Relaxed surfaces of Ni4Si5Al3 (R3m)

Miller indices refer to the conventional cell with roughly a = 3.9 Å, c = 37.8 Å. A slab's termination, or an adsorbate's site, needn't be the most stable one. Unless it was free, the lattice is the bulk crystal's, which may come from another functional.

A (0001) slab (3 Al, 4 Ni and 5 Si atoms), relaxed in r2SCAN with the first 6 atoms held:
12
Lattice="3.8498 0 0 -1.9249 3.334 0 0 0 24.9736" pbc="T T F"
Si 0 2.223 10.097
Ni 1.925 1.111 10.89
Al 0 0 11.699
Si 1.925 1.111 13.265
Ni 0 0 14.078
Al 0 2.223 14.838
Si 0 0 7.103
Ni 0 2.223 7.703
Al 1.925 1.111 8.52
Si 0 0 16.435
Ni 0 2.223 17.235
Si 1.925 1.111 17.847

A (10-14) slab (12 Al, 16 Ni and 20 Si atoms), relaxed in r2SCAN with the first 24 atoms held:
48
Lattice="3.8498 0 0 0 13.3556 0 0 0 24.9924" pbc="T T F"
Si 0 2.209 10.148
Si 1.925 5.566 10.141
Si 0 8.907 10.141
Si 1.925 12.265 10.134
Ni 1.925 3.326 10.932
Ni 0 6.703 10.919
Ni 1.925 10.075 10.907
Ni 0 13.276 10.956
Al 1.925 1.112 11.714
Al 0 4.46 11.71
Al 1.925 7.789 11.714
Si 0 11.125 11.715
Si 0 0.019 13.278
Si 1.925 3.319 13.292
Si 0 6.676 13.285
Si 1.925 10.017 13.285
Ni 1.925 1.03 14.099
Ni 0 4.436 14.076
Ni 1.925 7.812 14.063
Ni 0 11.184 14.051
Al 0 2.221 14.858
Al 1.925 5.569 14.854
Al 0 8.899 14.858
Si 1.925 12.235 14.859
Si 1.925 1.092 7.19
Si 0 4.449 7.159
Si 1.925 7.837 7.2
Si 0 11.131 7.156
Ni 1.925 5.583 7.742
Ni 0 2.214 7.761
Ni 0 8.969 7.833
Ni 1.925 12.189 7.801
Al 0 0.001 8.564
Al 1.925 3.351 8.557
Al 0 6.677 8.555
Si 1.925 10.028 8.567
Si 1.925 1.114 16.447
Si 0 11.139 16.449
Si 0 4.423 16.513
Si 1.925 7.799 16.491
Ni 1.925 12.278 17.119
Ni 0 2.145 17.225
Ni 1.925 5.558 17.187
Ni 0 8.938 17.19
Al 1.925 3.314 17.945
Al 0 6.704 17.931
Si 0 13.318 17.864
Al 1.925 10.038 17.957

A (10-17) slab (12 Al, 16 Ni and 20 Si atoms), relaxed in r2SCAN with the first 18 atoms held:
48
Lattice="3.8498 0 0 -1.9249 14.803 0 0 0 25.6827" pbc="T T F"
Al 1.925 0.77 10.891
Ni 0 11.046 11.075
Si 0 6.56 11.233
Al 1.925 12.319 11.595
Ni 1.925 7.723 11.821
Si 1.925 3.28 11.953
Al 0 9.048 12.309
Ni 0 4.584 12.454
Si 0 0.016 12.663
Si 1.925 5.782 13.02
Ni 1.925 1.291 13.181
Si 0 11.54 13.382
Al 0 2.522 13.727
Ni 1.925 12.798 13.911
Si 1.925 8.312 14.07
Al 0 14.071 14.431
Ni 0 9.475 14.658
Si 0 5.032 14.789
Si 1.925 11.375 7.153
Ni 0 12.56 7.534
Si 0 8.07 7.872
Al 1.925 13.918 8.065
Ni 1.925 9.292 8.202
Si 1.925 4.821 8.574
Al 0 10.56 8.743
Ni 0 5.988 8.967
Si 0 1.569 9.198
Al 1.925 7.301 9.461
Ni 1.925 2.825 9.655
Si 0 13.09 9.791
Si 0 4.028 10.171
Ni 1.925 14.334 10.385
Si 1.925 9.789 10.526
Al 1.925 10.794 15.135
Ni 1.925 6.312 15.204
Si 1.925 1.821 15.551
Si 0 7.461 15.769
Ni 0 3.085 16.019
Si 1.925 13.317 16.286
Al 1.925 4.319 16.706
Ni 0 14.568 16.717
Si 0 10.028 16.95
Al 0 1.04 17.199
Si 1.925 6.751 17.537
Ni 1.925 11.214 17.457
Ni 0 7.977 17.948
Al 0 12.53 17.902
Si 1.925 9.174 18.442

A (11-20) slab (18 Al, 24 Ni and 30 Si atoms), relaxed in r2SCAN:
72
Lattice="6.6681 0 0 2.2227 12.5941 0 0 0 23.6045" pbc="T T F"
Al 2.26 0.737 6.916
Ni 2.159 3.158 7.002
Al 4.417 3.992 6.998
Si 2.258 5.488 7.029
Ni 4.408 6.401 6.994
Al 6.704 7.088 6.952
Si 6.588 11.848 6.998
Ni 8.829 12.472 6.995
Si 6.743 2.216 7.085
Si 4.445 8.748 7.054
Ni 6.706 9.548 7.086
Si 2.358 10.136 7.051
Al 5.504 0.758 8.892
Si 3.299 2.332 8.863
Ni 5.548 3.125 8.858
Al 1.101 3.959 8.92
Si 5.562 5.531 8.853
Ni 1.125 6.33 8.908
Al 3.352 7.11 8.927
Si 7.83 8.679 8.888
Si 5.559 10.248 8.915
Si 3.297 11.809 8.867
Ni 5.501 12.526 8.949
Ni 3.37 9.508 9.072
Al 2.179 0.788 10.847
Si 6.648 2.331 10.831
Al 4.44 3.939 10.807
Si 2.242 5.506 10.839
Ni 4.472 6.309 10.841
Al 6.69 7.09 10.836
Ni 6.702 9.503 10.799
Ni 8.849 12.514 10.82
Ni 2.211 3.137 10.852
Si 4.49 8.658 10.889
Si 2.229 10.235 10.908
Si 6.627 11.824 10.857
Si 7.824 8.658 12.716
Si 5.563 10.235 12.697
Si 3.293 11.824 12.748
Al 5.513 0.788 12.757
Si 3.314 2.331 12.774
Ni 5.545 3.137 12.752
Al 1.106 3.939 12.798
Si 5.576 5.506 12.766
Ni 1.138 6.309 12.764
Al 3.356 7.09 12.769
Ni 3.368 9.503 12.805
Ni 5.515 12.514 12.784
Ni 6.704 9.508 14.532
Al 2.17 0.758 14.713
Si 6.633 2.332 14.741
Ni 2.214 3.125 14.746
Al 4.435 3.959 14.685
Ni 4.459 6.33 14.696
Al 6.686 7.11 14.678
Si 4.496 8.679 14.717
Si 2.225 10.248 14.69
Si 6.631 11.809 14.738
Ni 8.835 12.526 14.656
Si 2.228 5.531 14.752
Si 3.409 2.216 16.519
Ni 3.372 9.548 16.519
Ni 5.493 3.158 16.602
Al 1.083 3.992 16.607
Si 5.592 5.488 16.576
Ni 7.742 6.401 16.61
Si 7.779 8.748 16.55
Si 5.692 10.136 16.554
Si 3.254 11.848 16.607
Ni 5.495 12.472 16.61
Al 5.594 0.737 16.688
Al 3.37 7.088 16.653
